Relaxed surfaces of CuZn3Ga4N16Ba16 (P-1)

Miller indices refer to the conventional cell with roughly a = 7.1 Å, b = 16.6 Å, c = 8.3 Å, alpha = 90.0°, beta = 73.0°, gamma = 107.1°. A slab's termination, or an adsorbate's site, needn't be the most stable one. Unless it was free, the lattice is the bulk crystal's, which may come from another functional.

A (021) slab (32 Ba, 2 Cu, 8 Ga, 32 N and 6 Zn atoms), relaxed in r2SCAN+rVV10 with the first 40 atoms held:
80
Lattice="7.0467 0 0 2.7594 21.3233 0 0 0 25.1126" pbc="T T F"
Ga 8.463 18.511 10.833
N 5.25 7.223 11.037
N 2.033 8.71 11.042
Ba 6.71 9.923 10.963
Ba 3.114 11.563 10.957
Ba 5.259 0.829 11.084
N 2.856 1.932 11.087
Zn 1.204 2.696 11.08
N 6.599 3.46 11.073
Ba 4.196 4.563 11.076
Ba 7.691 6.21 11.065
N 7.753 12.585 11.109
Zn 6.107 13.358 11.08
N 4.462 14.131 11.051
N 3.134 18.005 11.119
N 6.964 19.493 11.123
Ba 4.523 20.505 11.095
Ba 2.054 15.152 11.204
Ba 5.504 16.792 11.197
Ga 3.751 8.205 11.327
Ga 4.786 10.508 13.785
N 5.431 0.73 13.944
N 4.36 20.577 13.929
Ba 3.073 1.851 13.991
Ba 6.473 3.554 13.963
N 4.083 4.579 14.033
Zn 2.437 5.351 14.023
N 7.838 6.124 14.013
Ba 7.898 12.598 14.006
Ba 4.386 14.186 14.022
N 1.975 15.215 14.039
Cu 7.34 16.013 14.023
N 5.658 16.811 14.007
Ba 3.247 17.84 14.024
Ba 6.782 19.428 14.039
Ba 5.448 7.149 14.083
Ba 1.801 8.851 14.055
N 6.49 9.973 14.102
N 3.274 11.449 14.117
Ga 0.089 0.195 14.261
Ga 2.382 5.357 8.054
Ba 1.879 9.03 8.092
Ba 7.913 12.52 8.116
Ba 6.699 19.553 8.141
Zn 6.985 0.02 8.194
Ba 2.991 1.76 8.206
Ba 6.327 3.505 8.218
N 3.978 4.622 8.233
N 7.804 6.022 8.222
Ba 5.507 7.4 8.189
Ba 4.26 14.128 8.212
Ba 3.406 17.812 8.185
N 5.339 0.832 8.287
N 6.564 9.858 8.307
Cu 4.876 10.686 8.274
N 3.185 11.474 8.303
N 8.945 15.208 8.283
N 5.693 16.721 8.275
N 4.363 20.597 8.291
Ga 7.441 16.223 8.427
Ga 1.059 2.389 16.647
N 2.873 2.045 16.818
N 6.653 3.539 16.8
N 5.34 7.271 16.825
N 2.027 8.814 16.815
Ba 2.157 15.26 16.782
Ba 5.564 16.899 16.815
N 3.215 17.909 16.818
N 6.953 19.459 16.824
Ba 4.259 4.468 16.9
Ba 7.641 6.118 16.942
Zn 3.672 8.019 16.933
Ba 6.72 9.75 16.943
Ba 3.042 11.47 16.867
N 7.733 12.608 16.892
N 4.518 14.025 16.887
Zn 8.612 18.7 16.922
Ba 5.122 0.825 16.953
Ba 4.588 20.418 16.983
Ga 6.132 13.333 17.053

A (011) slab (32 Ba, 2 Cu, 8 Ga, 32 N and 6 Zn atoms), relaxed in r2SCAN+rVV10 with the first 32 atoms held:
80
Lattice="7.0467 0 0 0.2934 17.0603 0 0 0 30.009" pbc="T T F"
Zn 1.204 5.576 12.313
Cu 4.874 14.106 12.313
N 6.599 6.296 12.57
N 3.192 14.861 12.573
Ba 0.781 15.82 12.944
Ba 4.196 7.33 12.953
Ba 4.023 0.246 13.506
Ba 0.645 8.88 13.511
N 1.601 1.362 13.799
N 5.25 9.839 13.834
N 5.431 2.742 14.323
Ga 0.089 2.131 14.435
Ga 3.751 10.662 14.445
N 2.033 11.234 14.352
Ba 6.71 12.4 14.696
Ba 3.073 3.779 14.753
Ba 6.473 5.387 15.314
Ba 3.114 13.942 15.256
N 4.083 6.324 15.733
N 0.706 14.848 15.751
Zn 2.437 7.053 15.991
Zn 6.107 15.583 15.991
N 0.791 7.782 16.248
N 4.462 16.319 16.23
Ba 1.76 0.165 16.726
Ba 5.448 8.72 16.668
Ba 1.801 10.327 17.229
Ba 5.211 1.706 17.286
Ga 1.123 3.445 17.537
Ga 4.786 11.975 17.547
N 2.841 2.872 17.63
N 6.49 11.364 17.659
Ba 3.98 2.61 7.945
Ba 0.599 11.115 7.963
N 1.795 3.602 8.683
Zn 7.089 4.084 8.705
N 5.462 12.126 8.66
Zn 3.703 12.576 8.679
N 5.355 4.632 9.03
N 1.975 13.12 9.022
Ba 3.043 5.799 9.301
Ba 6.713 14.292 9.388
Ba 6.328 7.285 9.889
Ba 3.016 15.693 9.973
Ga 5.807 0.56 10.246
Ga 2.38 9.059 10.239
N 4.156 1.207 10.37
N 4.002 8.367 10.427
N 0.656 16.907 10.389
N 0.742 9.73 10.497
Ba 1.773 2.288 11.053
Ba 5.401 10.918 11.089
Ba 5.259 3.838 11.7
Ba 1.912 12.376 11.725
N 2.871 4.887 12.037
N 6.561 13.376 12.038
N 6.663 4.245 18.253
N 3.279 12.726 18.299
Ba 4.248 5.246 18.408
Ba 0.889 13.873 18.403
Ba 0.716 6.804 19.058
Ba 4.441 15.359 19.113
N 2.033 16.356 19.62
Cu 0.02 0.065 19.71
N 5.375 7.862 19.688
N 2.011 9.316 19.749
N 5.382 0.824 19.768
Zn 3.671 8.568 19.78
Ba 3.027 1.708 20.206
Ba 6.715 10.307 20.216
Ba 6.397 3.159 20.798
Ba 2.95 11.795 20.85
N 4.089 4.564 21.212
N 0.601 13.08 21.179
N 0.704 5.421 21.542
Ga 2.409 5.007 21.584
Ga 5.98 13.526 21.611
N 4.285 13.98 21.598
Ba 1.993 15.272 21.986
Ba 5.522 6.647 22.075

A (010) slab (16 Ba, 1 Cu, 4 Ga, 16 N and 3 Zn atoms), relaxed in r2SCAN+rVV10 with the first 16 atoms held:
40
Lattice="7.0467 0 0 2.466 7.927 0 0 0 30.4435" pbc="T T F"
N 6.671 0.178 12.678
N 7.897 3.988 12.668
Ga 3.589 7.232 13.213
Ga 2.555 3.864 13.277
N 4.066 2.988 13.753
N 5.307 7.105 13.78
Ba 6.489 2.3 14.68
Ba 7.677 6.351 14.733
Ba 2.954 1.225 15.849
Ba 4.226 5.257 15.955
N 5.365 0.523 16.601
N 6.634 4.46 16.611
Cu 0 0 17.205
Zn 1.233 3.963 17.205
N 2.878 3.467 17.798
N 4.148 7.404 17.808
Ba 5.61 0.428 8.007
Ba 6.89 4.34 7.992
N 3.193 7.675 9.027
N 2.009 3.691 9.06
Zn 3.73 3.181 9.192
Zn 4.907 7.126 9.156
N 6.644 6.581 9.505
N 5.47 2.651 9.558
Ba 1.971 5.88 10.578
Ba 0.803 1.887 10.664
Ba 5.58 4.764 11.8
Ba 4.281 0.835 11.866
Ba 5.242 2.664 18.44
Ba 6.496 6.739 18.519
Ba 1.649 1.629 19.64
Ba 2.903 5.667 19.67
N 3.884 0.973 21.143
N 1.385 3.916 21.205
N 5.067 4.963 21.274
N 2.672 7.881 21.303
Ga 6.757 4.378 21.433
Ga 5.596 0.515 21.491
Ba 3.476 3.254 22.569
Ba 4.78 7.247 22.62
